Relaxed structures from a DFT study of these cases:
- TiCl4 adsorbed on a full inhibitor layer of aniline (bound by aniline → C6H6N* + ½ H2; 4.5 per nm²) on bare TiN(100)
- the reaction [C6H6N]* + TiCl4 → Cl* + [C6H6N]TiCl3 at a full inhibitor layer of aniline (bound by aniline → C6H6N* + ½ H2; 4.5 per nm²) on bare TiN(100)
- TiCl4 adsorbed on a full inhibitor layer of aniline (bound by aniline → C6H6N* + ½ H2; 4.5 per nm²), less one molecule per cell, on bare TiN(100)
- the reaction [C6H5N]H* + TiCl4 → [C6H5N]TiCl3* + HCl at a full inhibitor layer of aniline (bound by aniline → C6H6N* + ½ H2; 4.5 per nm²), less one molecule per cell, on bare TiN(100)

They can include metastable forms and reference structures, such as a clean host or a free molecule. Learned potentials proposed many of the starting structures, and made any amorphous part.

A slab (C42Cl4H42N87Ti81), relaxed in r2SCAN+rVV10 with the first 80 atoms held:
256
Lattice="13.3585 0 0 0 13.3585 0 0 0 30" pbc="T T F"
N 0 0 6
N 6.679 0 6
Ti 4.676 0.668 6
Ti 11.355 0.668 6
N 2.672 1.336 6
N 9.351 1.336 6
Ti 0.668 2.004 6
Ti 7.347 2.004 6
N 5.343 2.672 6
N 12.023 2.672 6
Ti 3.34 3.34 6
Ti 10.019 3.34 6
N 1.336 4.008 6
N 8.015 4.008 6
Ti 6.011 4.676 6
Ti 12.691 4.676 6
N 4.008 5.343 6
N 10.687 5.343 6
Ti 2.004 6.011 6
Ti 8.683 6.011 6
N 0 6.679 6
N 6.679 6.679 6
Ti 4.676 7.347 6
Ti 11.355 7.347 6
N 2.672 8.015 6
N 9.351 8.015 6
Ti 0.668 8.683 6
Ti 7.347 8.683 6
N 5.343 9.351 6
N 12.023 9.351 6
Ti 3.34 10.019 6
Ti 10.019 10.019 6
N 1.336 10.687 6
N 8.015 10.687 6
Ti 6.011 11.355 6
Ti 12.691 11.355 6
N 4.008 12.023 6
N 10.687 12.023 6
Ti 2.004 12.691 6
Ti 8.683 12.691 6
Ti 0 0 8.112
Ti 6.679 0 8.112
N 4.676 0.668 8.112
N 11.355 0.668 8.112
Ti 2.672 1.336 8.112
Ti 9.351 1.336 8.112
N 0.668 2.004 8.112
N 7.347 2.004 8.112
Ti 5.343 2.672 8.112
Ti 12.023 2.672 8.112
N 3.34 3.34 8.112
N 10.019 3.34 8.112
Ti 1.336 4.008 8.112
Ti 8.015 4.008 8.112
N 6.011 4.676 8.112
N 12.691 4.676 8.112
Ti 4.008 5.343 8.112
Ti 10.687 5.343 8.112
N 2.004 6.011 8.112
N 8.683 6.011 8.112
Ti 0 6.679 8.112
Ti 6.679 6.679 8.112
N 4.676 7.347 8.112
N 11.355 7.347 8.112
Ti 2.672 8.015 8.112
Ti 9.351 8.015 8.112
N 0.668 8.683 8.112
N 7.347 8.683 8.112
Ti 5.343 9.351 8.112
Ti 12.023 9.351 8.112
N 3.34 10.019 8.112
N 10.019 10.019 8.112
Ti 1.336 10.687 8.112
Ti 8.015 10.687 8.112
N 6.011 11.355 8.112
N 12.691 11.355 8.112
Ti 4.008 12.023 8.112
Ti 10.687 12.023 8.112
N 2.004 12.691 8.112
N 8.683 12.691 8.112
Ti 11.37 0.633 10.215
Ti 4.696 0.654 10.218
N 2.68 1.331 10.239
N 9.357 1.328 10.237
Ti 0.681 2.019 10.222
Ti 7.35 2.001 10.226
N 5.342 2.678 10.235
N 12.017 2.677 10.239
Ti 3.317 3.352 10.213
Ti 9.987 3.351 10.22
N 1.343 4.01 10.244
Ti 6.062 4.687 10.225
Ti 12.735 4.695 10.214
N 4.009 5.343 10.243
N 10.687 5.347 10.249
Ti 1.961 6.01 10.216
Ti 8.639 5.995 10.217
Ti 4.701 7.329 10.211
Ti 11.388 7.351 10.228
N 2.672 8.013 10.239
N 9.359 8.01 10.241
Ti 0.649 8.688 10.241
Ti 7.35 8.677 10.219
N 5.337 9.357 10.239
Ti 3.31 10.034 10.232
Ti 10.015 10.046 10.226
Ti 6.05 11.37 10.218
N 4.008 12.023 10.245
Ti 1.969 12.686 10.227
Ti 8.658 12.671 10.233
N 6.679 0.006 10.251
N 13.357 0 10.255
N 8.018 3.999 10.255
N 6.676 6.683 10.255
N 13.357 6.687 10.26
N 12.017 9.357 10.268
N 1.33 10.685 10.27
N 8.016 10.676 10.251
N 10.689 12.02 10.256
Ti 12.703 11.345 10.422
Ti 2.672 1.347 12.249
Ti 9.353 1.352 12.222
Ti 5.358 2.664 12.213
Ti 12.036 2.68 12.214
Ti 4 5.349 12.228
Ti 10.675 5.338 12.231
Ti 2.678 8.027 12.223
Ti 9.344 8.011 12.22
Ti 5.331 9.339 12.22
Ti 4.01 12.031 12.231
N 4.656 0.673 12.315
N 11.341 0.701 12.294
N 0.683 2.034 12.291
N 7.353 2.001 12.325
N 3.374 3.341 12.306
N 10.037 3.333 12.344
N 6.005 4.675 12.335
N 12.688 4.67 12.33
N 2.026 6.015 12.319
N 8.691 6.012 12.328
N 4.639 7.347 12.31
N 11.325 7.319 12.312
N 0.681 8.672 12.341
N 7.338 8.663 12.305
N 10.005 9.996 12.298
N 6.003 11.36 12.335
N 2.026 12.708 12.34
N 8.656 12.693 12.287
Ti 0.001 0.044 12.369
Ti 12.021 9.326 12.389
N 3.367 10.016 12.358
Ti 10.645 12.041 12.361
Ti 1.382 3.99 12.531
Ti 13.345 6.625 12.536
Ti 6.639 6.664 12.516
Ti 7.999 10.638 12.534
Ti 1.373 10.699 12.461
N 12.685 11.37 12.535
Ti 6.67 13.349 12.53
Ti 8.049 3.992 12.556
H 3.366 1.991 14.275
H 8.981 7.956 14.399
H 2.156 8.315 14.374
N 6.64 0.2 14.491
N 1.495 3.926 14.479
N 8.066 4.016 14.511
N 13.297 6.63 14.492
N 6.484 6.828 14.476
N 8.027 10.504 14.468
H 9.564 1.753 14.622
H 5.002 4.582 14.607
N 1.413 10.891 14.621
H 5.389 11.203 14.623
Ti 12.686 11.435 14.645
H 11.759 4.428 14.665
Cl 10.433 12.264 14.736
Cl 13.342 0.369 14.771
H 7.136 1.05 14.755
H 7.62 4.891 14.789
H 0.461 7.459 14.769
H 7.01 7.652 14.764
Cl 11.93 9.241 14.809
H 7.756 11.424 14.813
H 1.765 11.83 14.823
H 1.011 4.721 14.892
C 2.744 1.95 15.169
C 1.835 2.996 15.429
C 8.951 8.432 15.378
C 2.276 8.706 15.381
C 5.097 5.125 15.545
C 8.465 9.742 15.525
C 9.177 2.114 15.575
C 8.416 3.298 15.63
C 11.884 4.975 15.596
C 12.669 6.141 15.617
C 5.849 6.314 15.585
C 1.924 10.033 15.63
C 5.503 11.701 15.579
C 6.142 12.954 15.626
H 3.728 0.191 15.899
C 3.02 0.979 16.125
H 2.945 6.821 16.164
H 9.743 6.667 16.297
C 2.691 7.85 16.394
C 9.375 7.674 16.458
H 10.161 0.549 16.658
C 9.545 1.436 16.731
C 1.281 3.06 16.723
H 10.801 3.535 16.737
H 4.026 3.642 16.655
C 4.569 4.577 16.707
H 4.691 10.063 16.676
C 5.12 11.054 16.742
C 11.352 4.461 16.77
C 6.004 6.948 16.837
C 8.447 10.266 16.834
C 6.294 0.208 16.885
H 6.746 1.191 16.94
C 8.034 3.755 16.91
C 12.843 6.792 16.858
H 0.056 7.711 16.894
H 6.57 7.873 16.891
C 2.057 10.499 16.943
H 0.608 3.875 16.963
H 7.461 4.672 16.987
H 8.095 11.282 16.983
Cl 12.543 11.5 16.987
H 1.826 11.533 17.157
C 2.419 1.031 17.375
C 1.563 2.091 17.668
C 9.34 8.212 17.737
C 2.744 8.313 17.702
C 4.755 5.2 17.935
C 8.879 9.515 17.912
C 9.155 1.906 17.98
C 11.551 5.1 17.987
C 12.295 6.277 18.018
C 5.475 6.392 17.986
C 2.432 9.641 17.965
C 5.298 11.66 17.981
C 5.873 12.927 18.038
H 2.64 0.274 18.117
C 8.395 3.07 18.056
H 3.032 7.642 18.5
H 1.101 2.16 18.647
H 9.679 7.624 18.581
H 4.347 4.758 18.836
H 9.449 1.371 18.874
H 11.13 4.682 18.893
H 5.627 6.898 18.933
H 8.862 9.956 18.901
H 4.995 11.148 18.887
H 6.003 0.066 18.993
H 8.083 3.458 19.019
H 12.45 6.805 18.952
H 2.486 10.023 18.978

A slab (C42Cl4H42N87Ti81), relaxed in r2SCAN+rVV10 with the first 80 atoms held:
256
Lattice="13.3585 0 0 0 13.3585 0 0 0 30" pbc="T T F"
N 0 0 6
N 6.679 0 6
Ti 4.676 0.668 6
Ti 11.355 0.668 6
N 2.672 1.336 6
N 9.351 1.336 6
Ti 0.668 2.004 6
Ti 7.347 2.004 6
N 5.343 2.672 6
N 12.023 2.672 6
Ti 3.34 3.34 6
Ti 10.019 3.34 6
N 1.336 4.008 6
N 8.015 4.008 6
Ti 6.011 4.676 6
Ti 12.691 4.676 6
N 4.008 5.343 6
N 10.687 5.343 6
Ti 2.004 6.011 6
Ti 8.683 6.011 6
N 0 6.679 6
N 6.679 6.679 6
Ti 4.676 7.347 6
Ti 11.355 7.347 6
N 2.672 8.015 6
N 9.351 8.015 6
Ti 0.668 8.683 6
Ti 7.347 8.683 6
N 5.343 9.351 6
N 12.023 9.351 6
Ti 3.34 10.019 6
Ti 10.019 10.019 6
N 1.336 10.687 6
N 8.015 10.687 6
Ti 6.011 11.355 6
Ti 12.691 11.355 6
N 4.008 12.023 6
N 10.687 12.023 6
Ti 2.004 12.691 6
Ti 8.683 12.691 6
Ti 0 0 8.112
Ti 6.679 0 8.112
N 4.676 0.668 8.112
N 11.355 0.668 8.112
Ti 2.672 1.336 8.112
Ti 9.351 1.336 8.112
N 0.668 2.004 8.112
N 7.347 2.004 8.112
Ti 5.343 2.672 8.112
Ti 12.023 2.672 8.112
N 3.34 3.34 8.112
N 10.019 3.34 8.112
Ti 1.336 4.008 8.112
Ti 8.015 4.008 8.112
N 6.011 4.676 8.112
N 12.691 4.676 8.112
Ti 4.008 5.343 8.112
Ti 10.687 5.343 8.112
N 2.004 6.011 8.112
N 8.683 6.011 8.112
Ti 0 6.679 8.112
Ti 6.679 6.679 8.112
N 4.676 7.347 8.112
N 11.355 7.347 8.112
Ti 2.672 8.015 8.112
Ti 9.351 8.015 8.112
N 0.668 8.683 8.112
N 7.347 8.683 8.112
Ti 5.343 9.351 8.112
Ti 12.023 9.351 8.112
N 3.34 10.019 8.112
N 10.019 10.019 8.112
Ti 1.336 10.687 8.112
Ti 8.015 10.687 8.112
N 6.011 11.355 8.112
N 12.691 11.355 8.112
Ti 4.008 12.023 8.112
Ti 10.687 12.023 8.112
N 2.004 12.691 8.112
N 8.683 12.691 8.112
Ti 11.371 0.633 10.215
Ti 4.696 0.655 10.218
N 2.68 1.331 10.239
N 9.357 1.329 10.238
Ti 0.681 2.019 10.222
Ti 7.35 2.001 10.226
N 5.342 2.679 10.235
N 12.017 2.677 10.239
Ti 3.317 3.353 10.213
Ti 9.987 3.351 10.221
N 1.343 4.01 10.244
Ti 6.063 4.687 10.226
Ti 12.736 4.695 10.214
N 4.009 5.344 10.243
N 10.687 5.347 10.249
Ti 1.96 6.01 10.217
Ti 8.639 5.995 10.217
Ti 4.701 7.33 10.211
Ti 11.387 7.35 10.227
N 2.672 8.013 10.239
N 9.359 8.01 10.241
Ti 0.649 8.688 10.24
Ti 7.35 8.678 10.22
N 5.337 9.358 10.239
Ti 3.31 10.034 10.231
Ti 10.016 10.047 10.226
Ti 6.051 11.371 10.218
N 4.008 12.023 10.244
Ti 1.969 12.686 10.226
Ti 8.657 12.672 10.234
N -0.001 0 10.256
N 6.679 0.007 10.251
N 8.018 3.999 10.255
N 6.676 6.683 10.255
N 13.357 6.687 10.26
N 12.018 9.357 10.267
N 1.33 10.685 10.269
N 8.017 10.676 10.251
N 10.689 12.021 10.257
Ti 12.703 11.345 10.421
Ti 2.672 1.348 12.247
Ti 9.353 1.353 12.224
Ti 5.358 2.665 12.213
Ti 12.037 2.68 12.214
Ti 3.999 5.349 12.228
Ti 10.675 5.338 12.231
Ti 2.678 8.028 12.222
Ti 9.345 8.012 12.221
Ti 5.332 9.339 12.22
Ti 4.01 12.031 12.23
N 4.656 0.673 12.315
N 11.342 0.701 12.296
N 0.683 2.034 12.292
N 7.353 2.002 12.326
N 3.373 3.341 12.307
N 10.037 3.333 12.344
N 6.005 4.676 12.336
N 12.688 4.671 12.33
N 2.026 6.015 12.318
N 8.691 6.012 12.328
N 4.639 7.348 12.309
N 11.325 7.319 12.311
N 0.682 8.673 12.34
N 7.338 8.664 12.304
N 10.006 9.997 12.298
N 6.003 11.361 12.336
N 2.027 12.708 12.34
N 8.656 12.694 12.288
Ti 0.002 0.043 12.37
Ti 12.022 9.326 12.387
N 3.368 10.016 12.358
Ti 10.647 12.042 12.363
Ti 1.383 3.99 12.533
Ti 13.345 6.624 12.536
Ti 6.638 6.664 12.516
Ti 7.999 10.64 12.533
Ti 1.373 10.699 12.46
N 12.686 11.369 12.534
Ti 6.67 13.349 12.532
Ti 8.049 3.993 12.556
H 3.362 1.986 14.276
H 8.973 7.956 14.395
H 2.156 8.311 14.375
N 6.639 0.202 14.493
N 1.499 3.93 14.479
N 8.065 4.024 14.51
N 13.298 6.629 14.492
N 6.483 6.833 14.475
N 8.03 10.508 14.468
H 9.552 1.755 14.638
H 5.004 4.585 14.614
N 1.418 10.891 14.618
H 5.388 11.205 14.624
Ti 12.69 11.432 14.643
H 11.762 4.425 14.664
Cl 10.438 12.27 14.741
Cl 13.348 0.365 14.773
H 7.134 1.052 14.756
H 7.619 4.9 14.784
H 0.46 7.459 14.769
H 7.005 7.66 14.76
Cl 11.93 9.238 14.805
H 7.76 11.428 14.813
H 1.768 11.83 14.822
H 1.017 4.726 14.89
C 2.747 1.954 15.176
C 1.843 3.004 15.434
C 8.952 8.434 15.373
C 2.279 8.705 15.381
C 8.471 9.745 15.522
C 9.165 2.124 15.588
C 8.41 3.311 15.634
C 11.887 4.972 15.596
C 5.099 5.13 15.55
C 12.671 6.139 15.617
C 5.85 6.321 15.587
C 1.931 10.034 15.628
C 5.506 11.701 15.581
C 6.145 12.954 15.628
H 3.729 0.197 15.909
C 3.025 0.988 16.135
H 2.946 6.821 16.167
H 9.742 6.666 16.289
C 2.694 7.851 16.395
C 9.379 7.675 16.451
H 10.137 0.56 16.685
C 1.293 3.076 16.729
H 10.805 3.531 16.737
H 4.034 3.648 16.666
C 4.575 4.584 16.714
H 4.7 10.059 16.678
C 5.129 11.051 16.744
C 9.526 1.452 16.751
C 11.356 4.457 16.77
C 6.006 6.959 16.836
C 8.461 10.27 16.831
C 6.3 0.206 16.887
H 6.751 1.19 16.943
C 8.026 3.78 16.909
C 12.845 6.789 16.858
H 0.057 7.709 16.894
H 6.57 7.884 16.887
C 2.069 10.503 16.939
H 0.623 3.893 16.968
H 7.458 4.7 16.978
H 8.112 11.286 16.981
Cl 12.558 11.477 16.983
H 1.844 11.539 17.15
C 2.431 1.048 17.388
C 1.578 2.112 17.679
C 9.353 8.213 17.73
C 2.75 8.317 17.702
C 4.763 5.21 17.941
C 8.897 9.518 17.907
C 9.132 1.932 17.995
C 11.556 5.096 17.987
C 12.299 6.273 18.018
C 5.48 6.404 17.988
C 2.442 9.647 17.962
C 5.312 11.653 17.984
C 5.885 12.922 18.041
H 2.652 0.294 18.132
C 8.378 3.1 18.06
H 3.038 7.647 18.501
H 9.695 7.625 18.572
H 1.121 2.187 18.659
H 4.359 4.769 18.844
H 9.414 1.405 18.898
H 11.135 4.676 18.893
H 5.634 6.912 18.934
H 8.887 9.961 18.896
H 5.015 11.139 18.89
H 6.02 0.058 18.997
H 8.063 3.495 19.02
H 12.455 6.8 18.952
H 2.5 10.031 18.974

A slab (C42Cl3H41N87Ti81), relaxed in r2SCAN+rVV10 with the first 80 atoms held:
254
Lattice="13.3585 0 0 0 13.3585 0 0 0 30" pbc="T T F"
N 0 0 6
N 6.679 0 6
Ti 4.676 0.668 6
Ti 11.355 0.668 6
N 2.672 1.336 6
N 9.351 1.336 6
Ti 0.668 2.004 6
Ti 7.347 2.004 6
N 5.343 2.672 6
N 12.023 2.672 6
Ti 3.34 3.34 6
Ti 10.019 3.34 6
N 1.336 4.008 6
N 8.015 4.008 6
Ti 6.011 4.676 6
Ti 12.691 4.676 6
N 4.008 5.343 6
N 10.687 5.343 6
Ti 2.004 6.011 6
Ti 8.683 6.011 6
N 0 6.679 6
N 6.679 6.679 6
Ti 4.676 7.347 6
Ti 11.355 7.347 6
N 2.672 8.015 6
N 9.351 8.015 6
Ti 0.668 8.683 6
Ti 7.347 8.683 6
N 5.343 9.351 6
N 12.023 9.351 6
Ti 3.34 10.019 6
Ti 10.019 10.019 6
N 1.336 10.687 6
N 8.015 10.687 6
Ti 6.011 11.355 6
Ti 12.691 11.355 6
N 4.008 12.023 6
N 10.687 12.023 6
Ti 2.004 12.691 6
Ti 8.683 12.691 6
Ti 0 0 8.112
Ti 6.679 0 8.112
N 4.676 0.668 8.112
N 11.355 0.668 8.112
Ti 2.672 1.336 8.112
Ti 9.351 1.336 8.112
N 0.668 2.004 8.112
N 7.347 2.004 8.112
Ti 5.343 2.672 8.112
Ti 12.023 2.672 8.112
N 3.34 3.34 8.112
N 10.019 3.34 8.112
Ti 1.336 4.008 8.112
Ti 8.015 4.008 8.112
N 6.011 4.676 8.112
N 12.691 4.676 8.112
Ti 4.008 5.343 8.112
Ti 10.687 5.343 8.112
N 2.004 6.011 8.112
N 8.683 6.011 8.112
Ti 0 6.679 8.112
Ti 6.679 6.679 8.112
N 4.676 7.347 8.112
N 11.355 7.347 8.112
Ti 2.672 8.015 8.112
Ti 9.351 8.015 8.112
N 0.668 8.683 8.112
N 7.347 8.683 8.112
Ti 5.343 9.351 8.112
Ti 12.023 9.351 8.112
N 3.34 10.019 8.112
N 10.019 10.019 8.112
Ti 1.336 10.687 8.112
Ti 8.015 10.687 8.112
N 6.011 11.355 8.112
N 12.691 11.355 8.112
Ti 4.008 12.023 8.112
Ti 10.687 12.023 8.112
N 2.004 12.691 8.112
N 8.683 12.691 8.112
N 13.356 0.001 10.241
Ti 4.7 0.658 10.231
Ti 11.364 0.66 10.235
N 9.352 1.328 10.241
Ti 0.67 2.02 10.22
Ti 7.346 1.995 10.222
N 5.339 2.678 10.246
N 12.013 2.673 10.244
Ti 3.329 3.369 10.226
Ti 9.994 3.352 10.239
N 1.337 4.015 10.245
Ti 6.042 4.69 10.239
Ti 12.712 4.674 10.216
N 10.68 5.342 10.246
Ti 8.64 5.997 10.215
N 0.002 6.684 10.247
Ti 4.691 7.312 10.235
Ti 11.372 7.331 10.226
N 9.354 8.011 10.244
Ti 0.691 8.68 10.223
Ti 7.344 8.686 10.214
N 5.335 9.357 10.246
N 12.016 9.351 10.236
Ti 3.301 10.014 10.232
Ti 9.982 10.043 10.208
Ti 12.73 11.344 10.22
Ti 6.053 11.375 10.22
N 4.009 12.019 10.247
N 10.687 12.023 10.241
Ti 1.981 12.678 10.225
Ti 8.638 12.68 10.223
N 6.673 0.004 10.254
N 2.679 1.334 10.252
N 8.016 3.997 10.253
N 4.013 5.343 10.263
N 6.679 6.687 10.259
N 2.686 8.007 10.26
N 1.337 10.684 10.253
N 8.013 10.684 10.253
Ti 1.998 6.021 10.355
Ti 9.348 1.33 12.232
Ti 5.343 2.647 12.234
Ti 10.673 5.342 12.243
Ti 9.361 8.032 12.231
Ti 5.355 9.354 12.215
Ti 12.011 9.352 12.209
Ti 3.997 12.032 12.241
Ti 10.693 12.01 12.234
Ti 13.354 0.001 12.295
N 11.335 0.656 12.347
Ti 2.646 1.351 12.263
N 0.66 1.985 12.263
N 7.344 1.984 12.286
Ti 12.036 2.65 12.271
N 3.346 3.318 12.316
N 6.039 4.662 12.306
N 12.653 4.682 12.298
N 8.703 6.008 12.295
N 4.724 7.357 12.337
N 0.656 8.693 12.282
N 7.344 8.713 12.28
N 3.353 10.036 12.329
N 10.035 10.018 12.33
N 5.998 11.343 12.334
N 12.669 11.346 12.344
N 2.012 12.688 12.325
N 8.69 12.687 12.334
N 4.666 0.668 12.366
N 10.016 3.332 12.377
Ti 1.329 4.026 12.391
Ti 4.072 5.322 12.372
Ti 13.297 6.699 12.391
N 11.323 7.357 12.352
Ti 2.69 8.042 12.369
Ti 8.007 3.964 12.542
N 2.009 6.014 12.505
Ti 6.728 6.727 12.549
Ti 1.327 10.692 12.512
Ti 8.039 10.69 12.505
Ti 6.658 0.016 12.576
N 6.758 0.016 14.516
N 7.771 3.873 14.491
N 1.146 4.167 14.458
N 7.198 6.808 14.465
N 0.039 6.973 14.49
N 8.087 10.536 14.488
N 1.148 10.651 14.486
H 3.798 10.993 14.538
H 10.177 12.251 14.547
H 8.006 6.207 14.61
H 0.455 7.899 14.597
H 4.912 1.95 14.704
H 9.84 2.182 14.727
H 6.935 4.414 14.711
H 11.539 5.069 14.674
Ti 1.844 5.831 14.672
C 0.792 2.932 14.843
Cl 4.218 5.108 14.803
Cl 2.8 8.105 14.785
H 7.33 9.935 14.815
H 0.191 10.464 14.776
H 7.378 12.596 14.75
C 0.157 0.209 14.946
C 12.797 2.525 14.938
H 5.226 8.553 14.886
H 11.475 0.847 15.01
C 12.506 1.17 14.973
C 1.81 1.964 15.024
H 12.015 3.268 15.032
H 13.274 12.519 15.017
C 1.496 0.628 15.069
H 2.829 2.318 15.11
H 2.283 13.258 15.206
C 10.059 11.628 15.436
C 11.506 5.79 15.489
C 12.414 6.848 15.481
C 8.954 10.759 15.531
C 3.294 11.198 15.48
C 8.254 3.305 15.648
C 1.913 10.949 15.586
C 6.286 0.6 15.669
C 5.294 1.593 15.658
C 9.359 2.438 15.669
C 6.79 7.317 15.678
C 5.739 8.231 15.786
H 11.736 12.511 16.443
C 12.398 7.755 16.547
H 5.087 11.803 16.463
C 10.904 11.825 16.524
H 10.026 4.722 16.604
C 10.678 5.584 16.583
H 13.124 8.563 16.56
C 4.026 11.628 16.573
C 4.768 2.094 16.84
H 4.014 2.872 16.809
H 8.253 6.218 16.797
C 8.725 10.142 16.78
C 6.767 0.173 16.923
H 10.736 1.325 16.882
C 9.876 1.98 16.874
C 7.662 3.634 16.883
H 6.781 4.266 16.884
C 7.415 6.896 16.866
H 7.862 9.499 16.889
C 1.328 11.076 16.859
Cl 1.733 5.755 16.955
C 5.268 8.632 17.028
H 0.268 10.863 16.972
H 7.561 12.79 16.955
H 4.407 9.281 17.083
C 11.552 7.56 17.626
C 10.705 6.46 17.661
C 10.676 11.186 17.734
C 3.421 11.803 17.813
C 9.567 10.352 17.853
C 2.069 11.505 17.948
C 6.227 0.665 18.097
C 5.214 1.619 18.068
C 9.318 2.367 18.085
C 8.197 3.19 18.077
C 6.964 7.322 18.102
C 5.875 8.184 18.196
H 10.068 6.282 18.519
H 11.581 8.256 18.455
H 11.337 11.357 18.575
H 4.002 12.15 18.657
H 9.351 9.856 18.793
H 1.583 11.612 18.911
H 6.611 0.306 19.045
H 4.792 2.007 18.986
H 9.742 2.015 19.017
H 7.722 3.478 19.008
H 7.461 6.968 18.999
H 5.496 8.497 19.161
